Relaxed structures from a DFT study of an adlayer of NO on Pt(111)

They can include metastable forms and reference structures, such as a clean host or a free molecule. Learned potentials proposed many of the starting structures, and made any amorphous part.

A slab (NOPt76), relaxed in rev-vdW-DF2 with the first 38 atoms held:
78
Lattice="12.1874 0 0 -6.0937 10.5546 0 0 0 22.5" pbc="T T F"
Pt 0 0 6
Pt 4.811 0.555 6
Pt 9.622 1.111 6
Pt 2.245 1.667 6
Pt 7.056 2.222 6
Pt -0.321 2.777 6
Pt 4.49 3.333 6
Pt 9.301 3.889 6
Pt 1.924 4.444 6
Pt 6.735 5 6
Pt -0.641 5.555 6
Pt 4.169 6.111 6
Pt -3.207 6.666 6
Pt 1.604 7.222 6
Pt 6.414 7.777 6
Pt -0.962 8.333 6
Pt 3.849 8.888 6
Pt -3.528 9.444 6
Pt 1.283 9.999 6
Pt 3.207 0.37 8.283
Pt 8.018 0.926 8.283
Pt 0.641 1.481 8.283
Pt 5.452 2.037 8.283
Pt 10.263 2.592 8.283
Pt 2.886 3.148 8.283
Pt 7.697 3.703 8.283
Pt 0.321 4.259 8.283
Pt 5.132 4.814 8.283
Pt -2.245 5.37 8.283
Pt 2.566 5.925 8.283
Pt 7.377 6.481 8.283
Pt 0 7.036 8.283
Pt 4.811 7.592 8.283
Pt -2.566 8.147 8.283
Pt 2.245 8.703 8.283
Pt -5.132 9.258 8.283
Pt -0.321 9.814 8.283
Pt 4.49 10.369 8.283
Pt 1.596 0.182 10.532
Pt 11.227 1.299 10.536
Pt 3.86 1.843 10.533
Pt 8.664 2.403 10.536
Pt 1.288 2.971 10.534
Pt 6.102 3.503 10.537
Pt -1.272 4.084 10.539
Pt 3.535 4.624 10.535
Pt 8.34 5.184 10.533
Pt 5.773 6.293 10.535
Pt -1.601 6.852 10.536
Pt -4.179 7.964 10.536
Pt -1.924 9.626 10.536
Pt 6.436 0.71 10.575
Pt 0.982 5.77 10.575
Pt 3.206 7.412 10.57
Pt 0.653 8.516 10.568
Pt 5.422 9.069 10.575
Pt 2.886 10.174 10.569
Pt 0.021 0.018 12.835
Pt 4.8 0.566 12.838
Pt 9.652 1.169 12.819
Pt 2.256 1.671 12.823
Pt 7.064 2.241 12.839
Pt -0.302 2.792 12.83
Pt 4.502 3.324 12.835
Pt 9.306 3.911 12.829
Pt 1.94 4.433 12.833
Pt 6.752 5 12.833
Pt -0.643 5.56 12.837
Pt 4.211 6.067 12.822
Pt -3.213 6.667 12.828
Pt 6.433 7.773 12.838
Pt -1.01 8.334 12.821
Pt -3.532 9.457 12.83
Pt 1.585 7.16 12.945
Pt 3.929 8.903 12.942
Pt 1.246 10.064 12.941
N 2.254 8.713 14.145
O 2.252 8.712 15.35

A slab (NOPt76), relaxed in rev-vdW-DF2 with the first 38 atoms held:
78
Lattice="12.1874 0 0 -6.0937 10.5546 0 0 0 22.5" pbc="T T F"
Pt 0 0 6
Pt 4.811 0.555 6
Pt 9.622 1.111 6
Pt 2.245 1.667 6
Pt 7.056 2.222 6
Pt -0.321 2.777 6
Pt 4.49 3.333 6
Pt 9.301 3.889 6
Pt 1.924 4.444 6
Pt 6.735 5 6
Pt -0.641 5.555 6
Pt 4.169 6.111 6
Pt -3.207 6.666 6
Pt 1.604 7.222 6
Pt 6.414 7.777 6
Pt -0.962 8.333 6
Pt 3.849 8.888 6
Pt -3.528 9.444 6
Pt 1.283 9.999 6
Pt 3.207 0.37 8.283
Pt 8.018 0.926 8.283
Pt 0.641 1.481 8.283
Pt 5.452 2.037 8.283
Pt 10.263 2.592 8.283
Pt 2.886 3.148 8.283
Pt 7.697 3.703 8.283
Pt 0.321 4.259 8.283
Pt 5.132 4.814 8.283
Pt -2.245 5.37 8.283
Pt 2.566 5.925 8.283
Pt 7.377 6.481 8.283
Pt 0 7.036 8.283
Pt 4.811 7.592 8.283
Pt -2.566 8.147 8.283
Pt 2.245 8.703 8.283
Pt -5.132 9.258 8.283
Pt -0.321 9.814 8.283
Pt 4.49 10.369 8.283
Pt 6.412 0.741 10.537
Pt 8.664 2.406 10.539
Pt 6.097 3.517 10.53
Pt 8.348 5.183 10.536
Pt 5.772 6.29 10.537
Pt -1.6 6.849 10.53
Pt 3.208 7.404 10.539
Pt -4.167 7.967 10.537
Pt 0.644 8.513 10.537
Pt 5.455 9.073 10.53
Pt -1.923 9.63 10.538
Pt 2.892 10.186 10.539
Pt 1.612 0.201 10.564
Pt 11.237 1.309 10.563
Pt 3.836 1.851 10.564
Pt 1.286 2.962 10.569
Pt -1.268 4.06 10.564
Pt 3.515 4.623 10.562
Pt 0.972 5.724 10.563
Pt 4.831 0.558 12.836
Pt 9.619 1.113 12.835
Pt 7.075 2.224 12.833
Pt 4.554 3.345 12.822
Pt 9.299 3.901 12.837
Pt 6.754 5.013 12.833
Pt -0.668 5.609 12.822
Pt 4.183 6.121 12.832
Pt -3.209 6.676 12.836
Pt 1.605 7.244 12.834
Pt 6.426 7.77 12.829
Pt -0.958 8.352 12.835
Pt 3.847 8.89 12.831
Pt -3.518 9.441 12.836
Pt 1.289 10.008 12.831
Pt 6.08 10.51 12.822
Pt -0.356 2.777 12.947
Pt 1.949 4.496 12.946
Pt 2.28 1.638 12.95
N 1.291 2.973 14.199
O 1.291 2.973 15.398

A slab (NOPt76), relaxed in rev-vdW-DF2 with the first 38 atoms held:
78
Lattice="12.1874 0 0 -6.0937 10.5546 0 0 0 22.5" pbc="T T F"
Pt 0 0 6
Pt 4.811 0.555 6
Pt 9.622 1.111 6
Pt 2.245 1.667 6
Pt 7.056 2.222 6
Pt -0.321 2.777 6
Pt 4.49 3.333 6
Pt 9.301 3.889 6
Pt 1.924 4.444 6
Pt 6.735 5 6
Pt -0.641 5.555 6
Pt 4.169 6.111 6
Pt -3.207 6.666 6
Pt 1.604 7.222 6
Pt 6.414 7.777 6
Pt -0.962 8.333 6
Pt 3.849 8.888 6
Pt -3.528 9.444 6
Pt 1.283 9.999 6
Pt 3.207 0.37 8.283
Pt 8.018 0.926 8.283
Pt 0.641 1.481 8.283
Pt 5.452 2.037 8.283
Pt 10.263 2.592 8.283
Pt 2.886 3.148 8.283
Pt 7.697 3.703 8.283
Pt 0.321 4.259 8.283
Pt 5.132 4.814 8.283
Pt -2.245 5.37 8.283
Pt 2.566 5.925 8.283
Pt 7.377 6.481 8.283
Pt 0 7.036 8.283
Pt 4.811 7.592 8.283
Pt -2.566 8.147 8.283
Pt 2.245 8.703 8.283
Pt -5.132 9.258 8.283
Pt -0.321 9.814 8.283
Pt 4.49 10.369 8.283
Pt 1.614 0.195 10.539
Pt 6.421 0.735 10.535
Pt 11.226 1.295 10.534
Pt 8.66 2.404 10.535
Pt 1.285 2.963 10.537
Pt -1.293 4.075 10.537
Pt 0.962 5.737 10.536
Pt -1.612 6.847 10.533
Pt -4.168 7.965 10.536
Pt 0.653 8.508 10.534
Pt 5.456 9.069 10.537
Pt -1.919 9.637 10.535
Pt 2.894 10.169 10.538
Pt 3.868 1.881 10.576
Pt 6.093 3.523 10.57
Pt 3.539 4.628 10.568
Pt 8.308 5.18 10.576
Pt 5.772 6.285 10.57
Pt 3.228 7.375 10.576
Pt 0.005 0.023 12.829
Pt 4.827 0.545 12.834
Pt 9.639 1.112 12.833
Pt 2.242 1.672 12.838
Pt 7.098 2.179 12.821
Pt -0.327 2.779 12.829
Pt 9.319 3.886 12.839
Pt 1.875 4.446 12.821
Pt -0.647 5.57 12.831
Pt -3.187 6.685 12.836
Pt 1.592 7.233 12.839
Pt 6.444 7.835 12.82
Pt -0.952 8.338 12.824
Pt 3.857 8.908 12.84
Pt -3.51 9.458 12.83
Pt 1.295 9.991 12.836
Pt 4.471 3.271 12.943
Pt 6.815 5.014 12.943
Pt 4.131 6.176 12.943
N 5.139 4.823 14.146
O 5.137 4.82 15.351

A slab (N3O3Pt76), relaxed in rev-vdW-DF2 with the first 38 atoms held:
82
Lattice="12.1874 0 0 -6.0937 10.5546 0 0 0 22.5" pbc="T T F"
Pt 0 0 6
Pt 4.811 0.555 6
Pt 9.622 1.111 6
Pt 2.245 1.667 6
Pt 7.056 2.222 6
Pt -0.321 2.777 6
Pt 4.49 3.333 6
Pt 9.301 3.889 6
Pt 1.924 4.444 6
Pt 6.735 5 6
Pt -0.641 5.555 6
Pt 4.169 6.111 6
Pt -3.207 6.666 6
Pt 1.604 7.222 6
Pt 6.414 7.777 6
Pt -0.962 8.333 6
Pt 3.849 8.888 6
Pt -3.528 9.444 6
Pt 1.283 9.999 6
Pt 3.207 0.37 8.283
Pt 8.018 0.926 8.283
Pt 0.641 1.481 8.283
Pt 5.452 2.037 8.283
Pt 10.263 2.592 8.283
Pt 2.886 3.148 8.283
Pt 7.697 3.703 8.283
Pt 0.321 4.259 8.283
Pt 5.132 4.814 8.283
Pt -2.245 5.37 8.283
Pt 2.566 5.925 8.283
Pt 7.377 6.481 8.283
Pt 0 7.036 8.283
Pt 4.811 7.592 8.283
Pt -2.566 8.147 8.283
Pt 2.245 8.703 8.283
Pt -5.132 9.258 8.283
Pt -0.321 9.814 8.283
Pt 4.49 10.369 8.283
Pt 6.405 0.751 10.522
Pt 11.243 1.288 10.549
Pt 8.67 2.409 10.525
Pt 3.525 4.632 10.523
Pt 8.344 5.18 10.549
Pt 5.771 6.311 10.548
Pt 2.893 10.182 10.521
Pt 1.614 0.179 10.55
Pt 3.83 1.844 10.564
Pt 1.287 2.948 10.554
Pt 6.101 3.551 10.558
Pt -1.243 4.066 10.603
Pt 0.95 5.744 10.557
Pt -1.624 6.825 10.594
Pt 3.175 7.413 10.563
Pt -4.17 7.948 10.553
Pt 0.626 8.501 10.551
Pt 5.481 9.072 10.601
Pt -1.903 9.593 10.56
Pt 4.835 0.565 12.833
Pt 9.587 1.099 12.813
Pt 7.056 2.227 12.821
Pt 4.505 3.336 12.832
Pt 9.314 3.837 12.825
Pt 1.964 4.441 12.801
Pt 4.142 6.105 12.81
Pt 3.836 8.907 12.835
Pt -3.494 9.455 12.804
Pt 1.293 10.041 12.801
Pt 2.331 1.673 12.942
Pt -0.338 2.798 12.937
Pt 6.711 4.938 12.926
Pt -0.654 5.495 12.947
Pt -3.189 6.65 12.903
Pt 1.667 7.249 12.943
Pt 6.366 7.816 12.938
Pt -0.98 8.39 12.938
Pt 6.076 10.515 12.935
N 0.673 1.479 14.172
N 7.359 6.481 14.162
N 0.013 7.038 14.164
O 0.675 1.477 15.374
O 7.372 6.47 15.364
O 0.014 7.049 15.367

A slab (N3O3Pt76), relaxed in rev-vdW-DF2 with the first 38 atoms held:
82
Lattice="12.1874 0 0 -6.0937 10.5546 0 0 0 22.5" pbc="T T F"
Pt 0 0 6
Pt 4.811 0.555 6
Pt 9.622 1.111 6
Pt 2.245 1.667 6
Pt 7.056 2.222 6
Pt -0.321 2.777 6
Pt 4.49 3.333 6
Pt 9.301 3.889 6
Pt 1.924 4.444 6
Pt 6.735 5 6
Pt -0.641 5.555 6
Pt 4.169 6.111 6
Pt -3.207 6.666 6
Pt 1.604 7.222 6
Pt 6.414 7.777 6
Pt -0.962 8.333 6
Pt 3.849 8.888 6
Pt -3.528 9.444 6
Pt 1.283 9.999 6
Pt 3.207 0.37 8.283
Pt 8.018 0.926 8.283
Pt 0.641 1.481 8.283
Pt 5.452 2.037 8.283
Pt 10.263 2.592 8.283
Pt 2.886 3.148 8.283
Pt 7.697 3.703 8.283
Pt 0.321 4.259 8.283
Pt 5.132 4.814 8.283
Pt -2.245 5.37 8.283
Pt 2.566 5.925 8.283
Pt 7.377 6.481 8.283
Pt 0 7.036 8.283
Pt 4.811 7.592 8.283
Pt -2.566 8.147 8.283
Pt 2.245 8.703 8.283
Pt -5.132 9.258 8.283
Pt -0.321 9.814 8.283
Pt 4.49 10.369 8.283
Pt 11.223 1.297 10.522
Pt 8.651 2.399 10.52
Pt -1.279 4.078 10.524
Pt -1.611 6.844 10.52
Pt 1.615 0.194 10.553
Pt 6.408 0.697 10.602
Pt 3.876 1.867 10.59
Pt 1.308 2.94 10.559
Pt 6.097 3.513 10.553
Pt 3.542 4.622 10.551
Pt 8.305 5.191 10.562
Pt 0.98 5.754 10.56
Pt 5.779 6.298 10.552
Pt 3.221 7.379 10.596
Pt -4.164 8.004 10.562
Pt 0.659 8.503 10.551
Pt 5.418 9.07 10.561
Pt -1.925 9.641 10.553
Pt 2.879 10.164 10.555
Pt 12.157 0.021 12.815
Pt 9.651 1.157 12.815
Pt 7.111 2.195 12.823
Pt -0.336 2.785 12.825
Pt 9.317 3.889 12.822
Pt 1.87 4.433 12.822
Pt -0.658 5.547 12.834
Pt -3.196 6.658 12.829
Pt 6.444 7.821 12.82
Pt -0.97 8.284 12.793
Pt 4.873 0.553 12.934
Pt 2.2 1.717 12.931
Pt 4.497 3.309 12.911
Pt 6.824 5.005 12.934
Pt 4.174 6.127 12.904
Pt 1.578 7.145 12.944
Pt 3.913 8.9 12.943
Pt -3.543 9.394 12.941
Pt 1.27 10.026 12.939
N 3.206 0.371 14.162
N 5.171 4.818 14.163
N 2.247 8.694 14.168
O 3.197 0.372 15.365
O 5.154 4.815 15.365
O 2.249 8.687 15.371

A slab (N3O3Pt76), relaxed in rev-vdW-DF2 with the first 38 atoms held:
82
Lattice="12.1874 0 0 -6.0937 10.5546 0 0 0 22.5" pbc="T T F"
Pt 0 0 6
Pt 4.811 0.555 6
Pt 9.622 1.111 6
Pt 2.245 1.667 6
Pt 7.056 2.222 6
Pt -0.321 2.777 6
Pt 4.49 3.333 6
Pt 9.301 3.889 6
Pt 1.924 4.444 6
Pt 6.735 5 6
Pt -0.641 5.555 6
Pt 4.169 6.111 6
Pt -3.207 6.666 6
Pt 1.604 7.222 6
Pt 6.414 7.777 6
Pt -0.962 8.333 6
Pt 3.849 8.888 6
Pt -3.528 9.444 6
Pt 1.283 9.999 6
Pt 3.207 0.37 8.283
Pt 8.018 0.926 8.283
Pt 0.641 1.481 8.283
Pt 5.452 2.037 8.283
Pt 10.263 2.592 8.283
Pt 2.886 3.148 8.283
Pt 7.697 3.703 8.283
Pt 0.321 4.259 8.283
Pt 5.132 4.814 8.283
Pt -2.245 5.37 8.283
Pt 2.566 5.925 8.283
Pt 7.377 6.481 8.283
Pt 0 7.036 8.283
Pt 4.811 7.592 8.283
Pt -2.566 8.147 8.283
Pt 2.245 8.703 8.283
Pt -5.132 9.258 8.283
Pt -0.321 9.814 8.283
Pt 4.49 10.369 8.283
Pt 8.666 2.397 10.523
Pt 3.532 4.632 10.522
Pt 8.343 5.179 10.549
Pt 0.638 8.513 10.547
Pt -1.931 9.624 10.524
Pt 1.592 0.182 10.553
Pt 6.425 0.718 10.559
Pt 11.241 1.283 10.556
Pt 3.83 1.85 10.558
Pt 1.285 2.962 10.552
Pt 6.108 3.534 10.557
Pt -1.248 4.048 10.564
Pt 0.971 5.777 10.565
Pt 5.782 6.304 10.553
Pt -1.637 6.83 10.565
Pt 3.213 7.422 10.557
Pt -4.182 7.954 10.556
Pt 5.454 9.07 10.644
Pt 2.896 10.172 10.551
Pt 4.815 0.557 12.831
Pt 9.603 1.133 12.804
Pt 7.058 2.219 12.827
Pt 4.501 3.331 12.831
Pt 9.326 3.856 12.815
Pt 1.949 4.474 12.812
Pt -0.636 5.556 12.842
Pt 4.169 6.072 12.801
Pt -0.993 8.33 12.818
Pt -3.488 9.453 12.803
Pt 2.318 1.689 12.929
Pt -0.332 2.834 12.94
Pt 6.734 4.928 12.927
Pt -3.145 6.648 12.937
Pt 1.569 7.182 12.938
Pt 6.395 7.804 12.947
Pt 3.891 8.895 12.945
Pt 1.235 10.039 12.921
Pt 6.087 10.519 12.952
N 0.659 1.494 14.17
N 7.385 6.473 14.17
N 2.237 8.711 14.17
O 0.67 1.513 15.373
O 7.39 6.449 15.373
O 2.209 8.715 15.373

A slab (N6O6Pt76), relaxed in rev-vdW-DF2 with the first 38 atoms held:
88
Lattice="12.1874 0 0 -6.0937 10.5546 0 0 0 22.5" pbc="T T F"
Pt 0 0 6
Pt 4.811 0.555 6
Pt 9.622 1.111 6
Pt 2.245 1.667 6
Pt 7.056 2.222 6
Pt -0.321 2.777 6
Pt 4.49 3.333 6
Pt 9.301 3.889 6
Pt 1.924 4.444 6
Pt 6.735 5 6
Pt -0.641 5.555 6
Pt 4.169 6.111 6
Pt -3.207 6.666 6
Pt 1.604 7.222 6
Pt 6.414 7.777 6
Pt -0.962 8.333 6
Pt 3.849 8.888 6
Pt -3.528 9.444 6
Pt 1.283 9.999 6
Pt 3.207 0.37 8.283
Pt 8.018 0.926 8.283
Pt 0.641 1.481 8.283
Pt 5.452 2.037 8.283
Pt 10.263 2.592 8.283
Pt 2.886 3.148 8.283
Pt 7.697 3.703 8.283
Pt 0.321 4.259 8.283
Pt 5.132 4.814 8.283
Pt -2.245 5.37 8.283
Pt 2.566 5.925 8.283
Pt 7.377 6.481 8.283
Pt 0 7.036 8.283
Pt 4.811 7.592 8.283
Pt -2.566 8.147 8.283
Pt 2.245 8.703 8.283
Pt -5.132 9.258 8.283
Pt -0.321 9.814 8.283
Pt 4.49 10.369 8.283
Pt 8.653 2.394 10.524
Pt 1.291 2.976 10.544
Pt 3.538 4.622 10.526
Pt 8.352 5.165 10.544
Pt 0.622 8.51 10.545
Pt -1.926 9.634 10.527
Pt 1.598 0.172 10.552
Pt 6.414 0.73 10.606
Pt 11.231 1.279 10.562
Pt 3.847 1.851 10.606
Pt 6.101 3.518 10.604
Pt -1.27 4.045 10.578
Pt 0.979 5.758 10.577
Pt 5.772 6.302 10.554
Pt -1.628 6.847 10.578
Pt 3.216 7.413 10.561
Pt -4.18 7.96 10.561
Pt 5.453 9.069 10.646
Pt 2.896 10.179 10.552
Pt -0.639 5.552 12.837
Pt 4.819 0.571 12.938
Pt 9.626 1.109 12.856
Pt 2.268 1.677 12.894
Pt 7.039 2.215 12.935
Pt -0.305 2.826 12.908
Pt 4.506 3.312 12.938
Pt 9.341 3.875 12.9
Pt 1.916 4.477 12.902
Pt 6.741 4.971 12.896
Pt 4.169 6.103 12.854
Pt -3.166 6.624 12.91
Pt 1.555 7.203 12.913
Pt 6.395 7.807 12.95
Pt -0.986 8.299 12.905
Pt 3.89 8.886 12.944
Pt -3.522 9.439 12.855
Pt 1.262 10.005 12.895
Pt 6.079 10.515 12.953
N 0.647 1.483 14.178
N 8.675 2.389 14.217
N 3.539 4.641 14.216
N 7.381 6.478 14.177
N 2.245 8.7 14.179
N -1.939 9.624 14.219
O 0.664 1.515 15.38
O 8.709 2.375 15.412
O 3.533 4.675 15.411
O 7.396 6.445 15.38
O 2.209 8.704 15.381
O -1.967 9.598 15.413

A slab (N6O6Pt76), relaxed in rev-vdW-DF2 with the first 38 atoms held:
88
Lattice="12.1874 0 0 -6.0937 10.5546 0 0 0 22.5" pbc="T T F"
Pt 0 0 6
Pt 4.811 0.555 6
Pt 9.622 1.111 6
Pt 2.245 1.667 6
Pt 7.056 2.222 6
Pt -0.321 2.777 6
Pt 4.49 3.333 6
Pt 9.301 3.889 6
Pt 1.924 4.444 6
Pt 6.735 5 6
Pt -0.641 5.555 6
Pt 4.169 6.111 6
Pt -3.207 6.666 6
Pt 1.604 7.222 6
Pt 6.414 7.777 6
Pt -0.962 8.333 6
Pt 3.849 8.888 6
Pt -3.528 9.444 6
Pt 1.283 9.999 6
Pt 3.207 0.37 8.283
Pt 8.018 0.926 8.283
Pt 0.641 1.481 8.283
Pt 5.452 2.037 8.283
Pt 10.263 2.592 8.283
Pt 2.886 3.148 8.283
Pt 7.697 3.703 8.283
Pt 0.321 4.259 8.283
Pt 5.132 4.814 8.283
Pt -2.245 5.37 8.283
Pt 2.566 5.925 8.283
Pt 7.377 6.481 8.283
Pt 0 7.036 8.283
Pt 4.811 7.592 8.283
Pt -2.566 8.147 8.283
Pt 2.245 8.703 8.283
Pt -5.132 9.258 8.283
Pt -0.321 9.814 8.283
Pt 4.49 10.369 8.283
Pt 1.597 0.173 10.533
Pt 8.629 2.399 10.521
Pt 1.282 2.983 10.525
Pt 3.544 4.628 10.531
Pt 5.805 6.311 10.527
Pt -1.629 6.819 10.541
Pt 3.214 7.432 10.533
Pt 0.646 8.506 10.522
Pt -1.924 9.63 10.532
Pt 11.217 1.282 10.558
Pt 3.844 1.852 10.585
Pt 6.069 3.513 10.646
Pt -1.275 4.04 10.582
Pt 8.344 5.165 10.556
Pt 1.007 5.738 10.617
Pt -4.16 7.991 10.606
Pt 5.454 9.076 10.643
Pt 2.884 10.195 10.56
Pt 6.38 0.729 10.651
Pt 4.201 6.155 12.745
Pt 2.223 1.674 12.786
Pt -0.629 5.561 12.84
Pt -0.942 8.263 12.767
Pt 9.614 1.118 12.861
Pt -0.32 2.843 12.904
Pt 9.341 3.89 12.91
Pt 6.739 4.986 12.913
Pt -3.139 6.646 12.935
Pt 1.595 7.191 12.934
Pt 3.892 8.899 12.947
Pt -3.493 9.401 12.924
Pt 1.262 9.983 12.911
Pt 6.065 10.517 12.941
Pt 4.872 0.528 12.983
Pt 7.057 2.221 12.954
Pt 4.549 3.365 12.974
Pt 1.941 4.521 12.966
Pt 6.403 7.82 12.959
N 0.605 1.49 14.153
N 8.681 2.4 14.235
N 7.383 6.484 14.185
N 2.258 8.688 14.202
N 3.143 3.716 14.345
N -2.511 10.41 14.345
O 0.696 1.523 15.355
O 8.727 2.387 15.43
O 7.398 6.457 15.388
O 2.235 8.699 15.404
O 3.09 3.633 15.525
O -2.588 10.454 15.524

A slab (N6O6Pt76), relaxed in rev-vdW-DF2 with the first 38 atoms held:
88
Lattice="12.1874 0 0 -6.0937 10.5546 0 0 0 22.5" pbc="T T F"
Pt 0 0 6
Pt 4.811 0.555 6
Pt 9.622 1.111 6
Pt 2.245 1.667 6
Pt 7.056 2.222 6
Pt -0.321 2.777 6
Pt 4.49 3.333 6
Pt 9.301 3.889 6
Pt 1.924 4.444 6
Pt 6.735 5 6
Pt -0.641 5.555 6
Pt 4.169 6.111 6
Pt -3.207 6.666 6
Pt 1.604 7.222 6
Pt 6.414 7.777 6
Pt -0.962 8.333 6
Pt 3.849 8.888 6
Pt -3.528 9.444 6
Pt 1.283 9.999 6
Pt 3.207 0.37 8.283
Pt 8.018 0.926 8.283
Pt 0.641 1.481 8.283
Pt 5.452 2.037 8.283
Pt 10.263 2.592 8.283
Pt 2.886 3.148 8.283
Pt 7.697 3.703 8.283
Pt 0.321 4.259 8.283
Pt 5.132 4.814 8.283
Pt -2.245 5.37 8.283
Pt 2.566 5.925 8.283
Pt 7.377 6.481 8.283
Pt 0 7.036 8.283
Pt 4.811 7.592 8.283
Pt -2.566 8.147 8.283
Pt 2.245 8.703 8.283
Pt -5.132 9.258 8.283
Pt -0.321 9.814 8.283
Pt 4.49 10.369 8.283
Pt 8.647 2.398 10.52
Pt 1.291 2.966 10.531
Pt 3.542 4.616 10.537
Pt 8.349 5.161 10.549
Pt 5.791 6.303 10.532
Pt 3.207 7.42 10.539
Pt -1.921 9.624 10.527
Pt 1.61 0.197 10.588
Pt 6.416 0.725 10.606
Pt 11.226 1.274 10.554
Pt 3.849 1.843 10.591
Pt 6.088 3.516 10.618
Pt -1.268 4.042 10.582
Pt 0.997 5.735 10.597
Pt -1.624 6.839 10.575
Pt -4.174 7.973 10.561
Pt 0.625 8.493 10.55
Pt 5.458 9.071 10.639
Pt 2.895 10.178 10.551
Pt 9.612 1.104 12.844
Pt -0.637 5.553 12.838
Pt 4.178 6.114 12.77
Pt 4.839 0.543 12.91
Pt 2.267 1.681 12.936
Pt 7.052 2.216 12.937
Pt -0.322 2.811 12.888
Pt 4.571 3.352 12.936
Pt 9.337 3.882 12.909
Pt 1.92 4.504 12.928
Pt 6.728 4.981 12.914
Pt -3.172 6.627 12.905
Pt 1.577 7.172 12.936
Pt 6.395 7.805 12.942
Pt -0.973 8.284 12.91
Pt 3.89 8.87 12.944
Pt -3.516 9.441 12.866
Pt 1.274 9.983 12.89
Pt 6.06 10.496 12.949
N 0.514 1.455 14.198
N 8.683 2.381 14.223
N 2.984 3.312 14.216
N 7.375 6.484 14.185
N 2.256 8.68 14.187
N -1.925 9.613 14.217
O 0.504 1.497 15.398
O 8.725 2.364 15.417
O 2.962 3.304 15.415
O 7.403 6.468 15.387
O 2.223 8.71 15.389
O -1.945 9.61 15.413

A slab (N6O6Pt76), relaxed in rev-vdW-DF2 with the first 38 atoms held:
88
Lattice="12.1874 0 0 -6.0937 10.5546 0 0 0 22.5" pbc="T T F"
Pt 0 0 6
Pt 4.811 0.555 6
Pt 9.622 1.111 6
Pt 2.245 1.667 6
Pt 7.056 2.222 6
Pt -0.321 2.777 6
Pt 4.49 3.333 6
Pt 9.301 3.889 6
Pt 1.924 4.444 6
Pt 6.735 5 6
Pt -0.641 5.555 6
Pt 4.169 6.111 6
Pt -3.207 6.666 6
Pt 1.604 7.222 6
Pt 6.414 7.777 6
Pt -0.962 8.333 6
Pt 3.849 8.888 6
Pt -3.528 9.444 6
Pt 1.283 9.999 6
Pt 3.207 0.37 8.283
Pt 8.018 0.926 8.283
Pt 0.641 1.481 8.283
Pt 5.452 2.037 8.283
Pt 10.263 2.592 8.283
Pt 2.886 3.148 8.283
Pt 7.697 3.703 8.283
Pt 0.321 4.259 8.283
Pt 5.132 4.814 8.283
Pt -2.245 5.37 8.283
Pt 2.566 5.925 8.283
Pt 7.377 6.481 8.283
Pt 0 7.036 8.283
Pt 4.811 7.592 8.283
Pt -2.566 8.147 8.283
Pt 2.245 8.703 8.283
Pt -5.132 9.258 8.283
Pt -0.321 9.814 8.283
Pt 4.49 10.369 8.283
Pt 6.39 0.752 10.534
Pt 8.651 2.401 10.53
Pt 1.285 2.957 10.543
Pt 3.538 4.592 10.529
Pt 8.356 5.185 10.532
Pt 5.792 6.284 10.53
Pt 3.212 7.402 10.53
Pt -4.182 7.957 10.53
Pt -1.927 9.623 10.529
Pt 2.897 10.165 10.533
Pt 1.58 0.209 10.559
Pt 11.196 1.277 10.58
Pt 3.844 1.823 10.635
Pt 6.1 3.511 10.636
Pt -1.244 4.059 10.554
Pt 1.002 5.755 10.619
Pt -1.602 6.881 10.612
Pt 0.645 8.516 10.586
Pt 5.443 9.059 10.66
Pt 4.201 6.064 12.74
Pt 9.343 3.902 12.791
Pt -0.65 5.539 12.846
Pt -3.568 9.424 12.752
Pt 1.29 10.018 12.79
Pt 4.757 0.548 12.923
Pt 9.64 1.109 12.877
Pt 7.054 2.28 12.932
Pt -0.37 2.801 12.928
Pt 1.899 4.468 12.917
Pt 6.764 4.96 12.94
Pt -3.159 6.652 12.931
Pt 6.41 7.776 12.934
Pt 2.242 1.651 12.968
Pt 4.569 3.351 12.953
Pt 1.593 7.153 12.979
Pt -0.996 8.273 12.984
Pt 3.896 8.814 12.976
Pt 6.045 10.482 12.95
N 8.035 0.972 14.161
N 0.515 1.429 14.214
N 2.971 3.301 14.219
N 7.394 6.478 14.204
N -0.922 9.742 14.334
N 2.601 8.18 14.358
O 8.023 0.871 15.36
O 0.504 1.461 15.415
O 2.945 3.315 15.418
O 7.401 6.481 15.407
O 2.542 8.262 15.536
O -0.838 9.774 15.514
